Relaxed structures: P-3m1 ZrTe2(0001) on Pnma LaFeO3(110)

7 cells of ZrTe2(0001) on 2 of LaFeO3(110), with [1-540] along [001]; the film is strained by +4.9% and +4.9% in the plane and −4.0% along its normal. The learned potential PET-MAD placed the film on the substrate, for up to three pairs of terminations. DFT then relaxed up to 6 Å on each side of the interface, with the rest of the substrate held and the rest of the film rigid, and the same atoms of each slab alone.

The interface (32 Fe, 32 La, 96 O, 28 Te and 14 Zr atoms), relaxed in r2SCAN+rVV10:
202
Lattice="-11.0664 0 0 -5.5332 -9.5853 0 0 0 44.8" pbc="T T F"
O -10.656 -4.574 7.172
O -5.122 -4.574 7.172
O -12.821 -6.894 7.32
O -7.287 -6.894 7.32
La -8.382 -4.731 7.275
La -2.849 -4.731 7.275
O -7.418 -2.663 7.374
O -1.885 -2.663 7.374
Fe -11.323 -3.219 8.226
Fe -5.79 -3.219 8.226
Fe -13.84 -7.864 8.435
Fe -8.307 -7.864 8.435
O -15.223 -8.981 8.836
O -9.689 -8.981 8.836
La -11.231 -6.455 9.3
La -5.697 -6.455 9.3
La -8.277 -1.498 9.251
La -2.744 -1.498 9.251
O -14.409 -6.296 9.361
O -8.876 -6.296 9.361
O -12.33 -4.375 9.402
O -6.796 -4.375 9.402
O -9.494 -3.56 9.375
O -3.961 -3.56 9.375
O -11.364 -1.656 9.379
O -5.831 -1.656 9.379
O -12.557 -8.626 9.599
O -7.024 -8.626 9.599
Fe -16.542 -9.55 10.35
Fe -11.009 -9.55 10.35
Fe -8.372 -4.752 10.488
Fe -2.839 -4.752 10.488
O -9.541 -0.867 11.281
O -4.008 -0.867 11.281
O -10.673 -7.903 11.432
O -5.14 -7.903 11.432
La -11.032 -3.062 11.437
La -5.498 -3.062 11.437
O -12.66 -5.92 11.55
O -7.127 -5.92 11.55
O -7.927 -3.173 11.611
O -2.394 -3.173 11.611
La -13.8 -8.056 11.727
La -8.267 -8.056 11.727
O -9.874 -5.181 11.651
O -4.341 -5.181 11.651
O -6.771 -0.626 11.817
O -1.238 -0.626 11.817
Fe -11.066 -6.362 12.664
Fe -5.533 -6.362 12.664
Fe -8.3 -1.57 12.664
Fe -2.767 -1.57 12.664
O -9.861 -2.52 13.466
O -4.328 -2.52 13.466
O -14.246 -9.515 13.731
O -8.713 -9.515 13.731
La -8.335 -4.672 13.659
La -2.802 -4.672 13.659
O -12.272 -7.523 13.763
O -6.739 -7.523 13.763
O -9.505 -6.805 13.826
O -3.972 -6.805 13.826
O -11.48 -4.813 13.858
O -5.947 -4.813 13.858
La -11.102 -0.071 13.93
La -5.568 -0.071 13.93
O -7.094 -2.223 14.123
O -1.561 -2.223 14.123
Fe -13.833 -7.965 14.925
Fe -8.3 -7.965 14.925
Fe -11.066 -3.173 14.925
Fe -5.533 -3.173 14.925
O -9.505 -4.123 15.727
O -3.972 -4.123 15.727
La -11.031 -6.275 15.92
La -5.498 -6.275 15.92
O -12.627 -9.126 16.025
O -7.094 -9.126 16.025
O -10.653 -1.533 15.992
O -5.12 -1.533 15.992
O -15.394 -8.408 16.087
O -9.861 -8.408 16.087
O -13.42 -6.416 16.119
O -7.886 -6.416 16.119
La -8.265 -1.674 16.191
La -2.731 -1.674 16.191
O -12.272 -3.826 16.384
O -6.739 -3.826 16.384
Fe -11.066 -9.569 17.186
Fe -5.533 -9.569 17.186
Fe -8.3 -4.776 17.186
Fe -2.767 -4.776 17.186
O -9.861 -5.726 17.988
O -4.328 -5.726 17.988
La -13.868 -7.878 18.182
La -8.335 -7.878 18.182
O -8.713 -3.136 18.253
O -3.18 -3.136 18.253
O -6.739 -1.144 18.286
O -1.206 -1.144 18.286
O -9.505 -0.426 18.348
O -3.972 -0.426 18.348
O -11.48 -8.019 18.38
O -5.947 -8.019 18.38
La -11.102 -3.277 18.452
La -5.568 -3.277 18.452
O -12.627 -5.429 18.646
O -7.094 -5.429 18.646
Fe -5.529 -6.388 19.444
Fe -11.058 -6.39 19.453
Fe -8.312 -1.59 19.5
Fe -2.775 -1.586 19.484
O -15.036 -7.348 20.288
O -9.492 -7.331 20.278
La -11.044 -9.469 20.4
La -5.491 -9.464 20.407
O -10.694 -4.771 20.542
O -5.141 -4.761 20.498
O -12.665 -2.796 20.528
O -7.121 -2.801 20.5
O -9.93 -2.02 20.582
O -4.386 -2.006 20.577
La -13.808 -4.916 20.679
La -8.274 -4.912 20.695
O -7.897 -0.066 20.737
O -2.348 -0.057 20.722
O -12.254 -7.093 20.9
O -6.727 -7.079 20.889
Fe -5.61 -3.203 21.645
Fe -11.136 -3.189 21.669
Fe -13.747 -8.001 21.835
Fe -8.222 -7.978 21.825
O -9.85 -8.888 22.535
O -15.376 -8.921 22.582
O -14.181 -6.269 22.706
O -8.634 -6.262 22.73
O -9.547 -3.566 22.747
O -3.997 -3.579 22.701
O -6.698 -4.429 22.815
O -11.631 -1.656 22.84
O -6.074 -1.618 22.795
La -2.92 -1.472 22.827
La -11.005 -6.455 22.945
La -5.497 -6.476 22.926
O -12.268 -4.441 22.88
La -8.452 -1.482 22.943
O -12.519 -8.551 23.334
O -6.994 -8.568 23.309
Fe -0.05 -0.071 23.783
Fe -5.553 -0.047 23.757
Fe -2.95 -4.707 23.885
Fe -8.494 -4.646 23.935
O -4.524 -5.26 24.742
O -10.098 -5.212 24.808
O -7.83 -3.118 24.82
La -5.519 -3.143 24.848
O -4.43 -1.037 24.774
O -2.451 -3.234 24.872
O -10.08 -1.079 24.87
La -11.186 -3.189 24.96
Te -15.471 -8.286 27.718
Te -8.364 -6.885 27.715
Te -12.348 -5.546 27.726
Te -2.057 -1.443 27.728
Te -6.012 -0.099 27.722
Te -9.147 -2.829 27.811
Te -5.217 -4.238 27.933
Zr -6.769 -8.733 29.402
Zr -10.721 -7.39 29.371
Zr -8.39 -0.527 29.441
Zr -3.59 -6.077 29.497
Zr -7.643 -4.668 29.531
Zr -11.555 -3.251 29.462
Zr -4.412 -1.864 29.473
Te -9.148 -9.176 31.099
Te -13.066 -7.858 31.125
Te -5.996 -6.5 31.143
Te -10.008 -5.135 31.138
Te -2.832 -3.727 31.132
Te -6.799 -2.339 31.131
Te -10.755 -0.97 31.121
Te -15.488 -8.29 34.348
Te -8.374 -6.921 34.348
Te -12.326 -5.552 34.348
Te -5.212 -4.182 34.348
Te -9.164 -2.813 34.348
Te -2.05 -1.444 34.348
Te -6.003 -0.074 34.348
Zr -6.787 -8.759 36.018
Zr -10.74 -7.389 36.018
Zr -3.626 -6.02 36.018
Zr -7.578 -4.651 36.018
Zr -11.53 -3.281 36.018
Zr -4.416 -1.912 36.018
Zr -8.368 -0.543 36.018
Te -9.16 -9.205 37.69
Te -13.112 -7.836 37.69
Te -5.998 -6.467 37.69
Te -9.95 -5.097 37.69
Te -2.836 -3.728 37.69
Te -6.788 -2.359 37.69
Te -10.741 -0.989 37.69

The strained slab of P-3m1 ZrTe2(0001) alone (28 Te and 14 Zr atoms), relaxed in r2SCAN+rVV10:
42
Lattice="-11.0664 0 0 -5.5332 -9.5853 0 0 0 23.04" pbc="T T F"
Te -15.488 -8.282 6.612
Te -8.375 -6.915 6.612
Te -12.326 -5.545 6.613
Te -5.213 -4.175 6.612
Te -9.164 -2.804 6.613
Te -2.05 -1.435 6.613
Te -6.005 -0.065 6.614
Zr -6.793 -8.746 8.285
Zr -10.747 -7.382 8.287
Zr -3.634 -6.008 8.285
Zr -7.59 -4.639 8.284
Zr -11.543 -3.273 8.284
Zr -4.426 -1.9 8.281
Zr -8.38 -0.534 8.288
Te -9.163 -9.191 9.955
Te -13.116 -7.82 9.956
Te -6 -6.449 9.954
Te -9.953 -5.08 9.955
Te -2.84 -3.711 9.953
Te -6.792 -2.343 9.954
Te -10.745 -0.974 9.956
Te -15.485 -8.283 13.086
Te -8.37 -6.913 13.086
Te -12.323 -5.544 13.086
Te -5.209 -4.175 13.086
Te -9.161 -2.805 13.086
Te -2.047 -1.436 13.086
Te -5.999 -0.067 13.086
Zr -6.784 -8.751 14.756
Zr -10.736 -7.382 14.756
Zr -3.622 -6.013 14.756
Zr -7.574 -4.643 14.756
Zr -11.527 -3.274 14.756
Zr -4.413 -1.905 14.756
Zr -8.365 -0.535 14.756
Te -9.156 -9.198 16.428
Te -13.108 -7.828 16.428
Te -5.994 -6.459 16.428
Te -9.947 -5.09 16.428
Te -2.833 -3.72 16.428
Te -6.785 -2.351 16.428
Te -10.737 -0.982 16.428

The interface (32 Fe, 32 La, 96 O, 28 Te and 14 Zr atoms), relaxed in r2SCAN+rVV10:
202
Lattice="-11.0664 0 0 -5.5332 -9.5853 0 0 0 44.8" pbc="T T F"
O -10.955 -2.316 6.845
O -5.422 -2.316 6.845
La -5.685 -0.085 7.21
La -0.152 -0.085 7.21
O -8.054 -0.121 7.412
O -2.521 -0.121 7.412
O -12.053 -7.403 7.544
O -6.52 -7.403 7.544
Fe -13.649 -8.036 8.373
Fe -8.116 -8.036 8.373
Fe -11.084 -3.18 8.374
Fe -5.551 -3.18 8.374
O -15.455 -8.88 9.068
O -9.922 -8.88 9.068
O -14.234 -6.473 9.346
O -8.701 -6.473 9.346
O -12.236 -4.287 9.289
O -6.703 -4.287 9.289
O -9.555 -3.618 9.369
O -4.021 -3.618 9.369
O -11.463 -1.553 9.41
O -5.93 -1.553 9.41
La -8.365 -1.475 9.354
La -2.832 -1.475 9.354
La -11.119 -6.53 9.451
La -5.586 -6.53 9.451
O -12.659 -8.714 9.861
O -7.126 -8.714 9.861
Fe -8.311 -4.807 10.315
Fe -2.778 -4.807 10.315
Fe -11.073 -9.556 10.576
Fe -5.54 -9.556 10.576
O -9.532 -0.895 11.332
O -3.998 -0.895 11.332
O -12.587 -5.842 11.548
O -7.053 -5.842 11.548
La -11.067 -3.158 11.534
La -5.533 -3.158 11.534
O -10.698 -7.936 11.612
O -5.165 -7.936 11.612
O -9.81 -5.257 11.629
O -4.276 -5.257 11.629
O -7.946 -3.192 11.591
O -2.413 -3.192 11.591
La -13.828 -7.976 11.778
La -8.295 -7.976 11.778
O -6.735 -0.7 11.953
O -1.201 -0.7 11.953
Fe -11.066 -6.362 12.717
Fe -5.533 -6.362 12.717
Fe -8.3 -1.57 12.717
Fe -2.767 -1.57 12.717
O -9.861 -2.52 13.519
O -4.328 -2.52 13.519
La -8.335 -4.672 13.713
La -2.802 -4.672 13.713
O -14.246 -9.515 13.785
O -8.713 -9.515 13.785
O -12.272 -7.523 13.817
O -6.739 -7.523 13.817
O -9.505 -6.805 13.879
O -3.972 -6.805 13.879
O -11.48 -4.813 13.912
O -5.947 -4.813 13.912
La -11.102 -0.071 13.983
La -5.568 -0.071 13.983
O -7.094 -2.223 14.177
O -1.561 -2.223 14.177
Fe -13.833 -7.965 14.979
Fe -8.3 -7.965 14.979
Fe -11.066 -3.173 14.979
Fe -5.533 -3.173 14.979
O -9.505 -4.123 15.781
O -3.972 -4.123 15.781
La -11.031 -6.275 15.974
La -5.498 -6.275 15.974
O -10.653 -1.533 16.046
O -5.12 -1.533 16.046
O -12.627 -9.126 16.078
O -7.094 -9.126 16.078
O -15.394 -8.408 16.14
O -9.861 -8.408 16.14
O -13.42 -6.416 16.173
O -7.886 -6.416 16.173
La -8.265 -1.674 16.245
La -2.731 -1.674 16.245
O -12.272 -3.826 16.438
O -6.739 -3.826 16.438
Fe -11.066 -9.569 17.24
Fe -5.533 -9.569 17.24
Fe -8.3 -4.776 17.24
Fe -2.767 -4.776 17.24
O -9.861 -5.726 18.042
O -4.328 -5.726 18.042
La -13.868 -7.878 18.235
La -8.335 -7.878 18.235
O -8.713 -3.136 18.307
O -3.18 -3.136 18.307
O -6.739 -1.144 18.339
O -1.206 -1.144 18.339
O -11.48 -8.019 18.434
O -5.947 -8.019 18.434
O -9.505 -0.426 18.402
O -3.972 -0.426 18.402
La -11.102 -3.277 18.506
La -5.568 -3.277 18.506
O -12.627 -5.429 18.699
O -7.094 -5.429 18.699
Fe -11.066 -6.372 19.529
Fe -5.531 -6.372 19.534
Fe -8.293 -1.582 19.511
Fe -2.759 -1.581 19.515
O -15.017 -7.303 20.239
O -9.475 -7.29 20.243
La -11.058 -9.535 20.46
La -5.522 -9.536 20.462
O -10.685 -4.719 20.598
O -5.138 -4.71 20.582
O -12.566 -2.687 20.583
O -7.033 -2.692 20.576
La -8.306 -4.8 20.68
La -2.769 -4.794 20.681
O -9.803 -2.082 20.71
O -4.264 -2.078 20.717
O -7.905 -0.005 20.672
O -2.368 0 20.679
O -12.263 -7.052 20.988
O -6.732 -7.03 21.008
Fe -13.868 -7.949 21.708
Fe -8.328 -7.943 21.701
Fe -5.524 -3.153 21.915
Fe -11.061 -3.143 21.927
O -9.895 -8.854 22.418
O -15.438 -8.848 22.417
O -14.348 -6.303 22.714
O -6.867 -4.306 22.748
O -8.85 -6.334 22.768
O -12.404 -4.28 22.787
La -8.33 -1.46 22.754
La -2.794 -1.461 22.773
O -11.478 -1.465 22.895
O -5.949 -1.472 22.885
La -11.266 -6.452 23.078
La -5.689 -6.462 23.11
O -9.534 -3.651 23.071
O -4.014 -3.65 23.084
O -12.706 -8.656 23.316
O -7.15 -8.644 23.335
Fe -8.309 -4.823 23.83
Fe -2.793 -4.826 23.847
Fe -16.404 -9.529 23.92
Fe -10.899 -9.535 23.894
O -9.304 -0.64 24.686
O -3.797 -0.614 24.693
O -10.709 -7.87 24.882
O -5.08 -7.875 24.91
O -7.468 -5.889 25.019
O -13.084 -5.914 25.057
La -8.423 -8.014 25.195
La -13.884 -8.075 25.302
Te -12.025 -3.635 28.05
Te -4.91 -2.244 28.044
Te -7.252 -9.14 28.149
Te -11.269 -7.738 28.101
Te -4.154 -6.351 28.11
Te -8.075 -5.005 28.092
Te -8.865 -0.884 28.093
Zr -7.255 -2.728 29.744
Zr -13.634 -8.181 29.824
Zr -6.516 -6.789 29.816
Zr -10.453 -5.447 29.763
Zr -3.31 -4.057 29.754
Zr -11.2 -1.412 29.801
Zr -4.172 -0.001 29.787
Te -8.888 -7.293 31.447
Te -2.536 -1.801 31.449
Te -15.995 -8.662 31.465
Te -12.819 -5.889 31.459
Te -5.682 -4.524 31.451
Te -9.63 -3.185 31.46
Te -6.507 -0.454 31.468
Te -7.285 -9.104 34.679
Te -11.237 -7.735 34.679
Te -4.123 -6.366 34.679
Te -8.075 -4.996 34.679
Te -12.027 -3.627 34.679
Te -4.913 -2.258 34.679
Te -8.866 -0.888 34.679
Zr -9.651 -9.573 36.349
Zr -13.603 -8.204 36.349
Zr -6.489 -6.834 36.349
Zr -10.441 -5.465 36.349
Zr -3.327 -4.096 36.349
Zr -7.279 -2.726 36.349
Zr -11.232 -1.357 36.349
Te -15.975 -8.65 38.021
Te -8.861 -7.281 38.021
Te -12.813 -5.911 38.021
Te -5.699 -4.542 38.021
Te -9.651 -3.173 38.021
Te -2.537 -1.804 38.021
Te -6.49 -0.434 38.021

The interface (32 Fe, 32 La, 96 O, 28 Te and 14 Zr atoms), relaxed in r2SCAN+rVV10:
202
Lattice="-11.0664 0 0 -5.5332 -9.5853 0 0 0 44.8" pbc="T T F"
O -11.315 -3.839 6.912
O -5.782 -3.839 6.912
La -13.37 -4.482 7.184
La -7.837 -4.482 7.184
O -12.796 -6.753 7.545
O -7.263 -6.753 7.545
O -8.828 -2.362 7.577
O -3.295 -2.362 7.577
Fe -10.528 -2.843 8.185
Fe -4.995 -2.843 8.185
Fe -13.794 -7.815 8.613
Fe -8.261 -7.815 8.613
O -15.139 -8.999 8.995
O -9.606 -8.999 8.995
O -12.588 -4.299 9.365
O -7.054 -4.299 9.365
O -11.277 -1.624 9.407
O -5.744 -1.624 9.407
La -8.125 -1.455 9.545
La -2.592 -1.455 9.545
La -11.208 -6.296 9.597
La -5.675 -6.296 9.597
O -9.853 -3.964 9.558
O -4.32 -3.964 9.558
O -12.496 -8.655 9.709
O -6.963 -8.655 9.709
O -14.398 -6.507 9.789
O -8.865 -6.507 9.789
Fe -16.444 -9.486 10.416
Fe -10.91 -9.486 10.416
Fe -8.418 -4.79 10.575
Fe -2.885 -4.79 10.575
O -9.544 -0.862 11.411
O -4.011 -0.862 11.411
O -10.689 -7.902 11.598
O -5.156 -7.902 11.598
La -11.057 -3.078 11.558
La -5.524 -3.078 11.558
O -12.576 -5.846 11.678
O -7.043 -5.846 11.678
O -7.979 -3.147 11.668
O -2.446 -3.147 11.668
La -13.774 -8.017 11.858
La -8.241 -8.017 11.858
O -9.837 -5.178 11.877
O -4.304 -5.178 11.877
O -6.774 -0.668 11.927
O -1.241 -0.668 11.927
Fe -11.066 -6.362 12.814
Fe -5.533 -6.362 12.814
Fe -8.3 -1.57 12.814
Fe -2.767 -1.57 12.814
O -9.861 -2.52 13.616
O -4.328 -2.52 13.616
La -8.335 -4.672 13.809
La -2.802 -4.672 13.809
O -14.246 -9.515 13.881
O -8.713 -9.515 13.881
O -12.272 -7.523 13.913
O -6.739 -7.523 13.913
O -9.505 -6.805 13.975
O -3.972 -6.805 13.975
O -11.48 -4.813 14.008
O -5.947 -4.813 14.008
La -11.102 -0.071 14.08
La -5.568 -0.071 14.08
O -7.094 -2.223 14.273
O -1.561 -2.223 14.273
Fe -13.833 -7.965 15.075
Fe -8.3 -7.965 15.075
Fe -11.066 -3.173 15.075
Fe -5.533 -3.173 15.075
O -9.505 -4.123 15.877
O -3.972 -4.123 15.877
La -11.031 -6.275 16.07
La -5.498 -6.275 16.07
O -10.653 -1.533 16.142
O -5.12 -1.533 16.142
O -12.627 -9.126 16.174
O -7.094 -9.126 16.174
O -15.394 -8.408 16.237
O -9.861 -8.408 16.237
O -13.42 -6.416 16.269
O -7.886 -6.416 16.269
La -8.265 -1.674 16.341
La -2.731 -1.674 16.341
O -12.272 -3.826 16.534
O -6.739 -3.826 16.534
Fe -11.066 -9.569 17.336
Fe -5.533 -9.569 17.336
Fe -8.3 -4.776 17.336
Fe -2.767 -4.776 17.336
O -9.861 -5.726 18.138
O -4.328 -5.726 18.138
La -13.868 -7.878 18.332
La -8.335 -7.878 18.332
O -8.713 -3.136 18.403
O -3.18 -3.136 18.403
O -6.739 -1.144 18.436
O -1.206 -1.144 18.436
O -11.48 -8.019 18.53
O -5.947 -8.019 18.53
O -9.505 -0.426 18.498
O -3.972 -0.426 18.498
La -11.102 -3.277 18.602
La -5.568 -3.277 18.602
O -12.627 -5.429 18.796
O -7.094 -5.429 18.796
Fe -11.066 -6.401 19.603
Fe -5.53 -6.398 19.6
Fe -2.736 -1.563 19.645
Fe -8.273 -1.561 19.652
O -9.518 -7.329 20.449
O -15.056 -7.338 20.455
O -12.532 -2.739 20.542
O -7.001 -2.74 20.516
La -11.04 -9.493 20.577
La -5.491 -9.482 20.58
O -10.667 -4.771 20.698
O -5.138 -4.769 20.675
La -13.84 -4.893 20.766
La -8.301 -4.885 20.751
O -7.882 -0.019 20.839
O -2.338 -0.031 20.85
O -9.771 -2.084 20.905
O -4.236 -2.086 20.868
O -6.765 -7.048 21.047
O -12.301 -7.043 21.062
Fe -11.129 -3.177 21.833
Fe -5.601 -3.168 21.811
Fe -13.777 -7.989 22.033
Fe -8.233 -7.993 22.016
O -12.503 -4.272 22.63
O -6.979 -4.239 22.604
O -15.381 -8.964 22.71
O -9.856 -8.9 22.685
O -6.081 -1.584 22.892
O -14.255 -6.291 23.011
La -11.031 -6.348 22.998
O -8.66 -6.255 23
La -5.567 -6.343 23.014
O -11.645 -1.653 22.991
La -8.484 -1.557 23.095
La -2.965 -1.596 23.058
O -4.31 -3.815 23.239
O -9.811 -3.818 23.317
O -12.556 -8.584 23.44
O -7.005 -8.573 23.422
Fe -0.069 -0.054 23.916
Fe -5.583 -0.033 23.882
Fe -13.593 -4.803 24.075
Fe -8.062 -4.707 24.072
O -11.99 -5.449 24.901
O -6.519 -5.396 24.901
O -2.416 -3.099 24.938
O -7.81 -2.981 24.897
O -4.499 -1.028 24.948
O -10.136 -1.041 25.063
La -11.18 -3.15 25.185
La -5.535 -3.129 25.169
Te -15.348 -8.837 27.998
Te -8.23 -7.455 27.974
Te -12.199 -6.089 28.028
Te -9.046 -3.371 28.041
Te -1.94 -1.97 28.048
Te -5.887 -0.634 28.015
Te -5.055 -4.771 28.094
Zr -6.638 -9.261 29.697
Zr -10.593 -7.918 29.659
Zr -14.508 -6.609 29.734
Zr -7.486 -5.222 29.731
Zr -11.438 -3.825 29.744
Zr -4.301 -2.422 29.748
Zr -8.274 -1.062 29.711
Te -12.949 -8.406 31.395
Te -5.861 -7.006 31.395
Te -9.831 -5.665 31.397
Te -2.721 -4.276 31.412
Te -6.683 -2.912 31.375
Te -10.622 -1.525 31.395
Te -3.491 -0.14 31.378
Te -15.356 -8.836 34.611
Te -8.242 -7.467 34.611
Te -12.194 -6.097 34.611
Te -5.08 -4.728 34.611
Te -9.032 -3.359 34.611
Te -1.918 -1.989 34.611
Te -5.87 -0.62 34.611
Zr -6.655 -9.304 36.281
Zr -10.608 -7.935 36.281
Zr -14.56 -6.566 36.281
Zr -7.446 -5.196 36.281
Zr -11.398 -3.827 36.281
Zr -4.284 -2.458 36.281
Zr -8.236 -1.088 36.281
Te -12.98 -8.382 37.952
Te -5.866 -7.012 37.952
Te -9.818 -5.643 37.952
Te -2.704 -4.274 37.952
Te -6.656 -2.904 37.952
Te -10.608 -1.535 37.952
Te -3.494 -0.166 37.952
